Relaxed structures from a DFT study of gaseous ZrH3; name: zirconium trihydride

They can include metastable forms and fragments. An ion may have rearranged or come apart. Learned potentials proposed many of the starting structures.

The neutral form of ZrH3 (3 H and 1 Zr atoms, doublet), relaxed in ωB97X-D3(BJ):
4
pbc="F F F"
Zr -0.064 0.156 0.09
H 0.429 0.975 -1.514
H 1.287 -0.307 1.294
H -1.652 -0.824 0.13

The cation of ZrH3 (3 H and 1 Zr atoms, charge +1, singlet), relaxed in ωB97X-D3(BJ):
4
pbc="F F F"
Zr 0.162 -0.411 -0.243
H 0.27 1.055 -1.256
H 1.112 -0.087 1.233
H -1.543 -0.557 0.266

The anion of ZrH3 (3 H and 1 Zr atoms, charge -1, triplet), relaxed in ωB97X-D3(BJ):
4
pbc="F F F"
Zr -0.073 0.256 0.074
H 0.477 1.058 -1.647
H 1.237 -0.401 1.375
H -1.64 -0.914 0.197
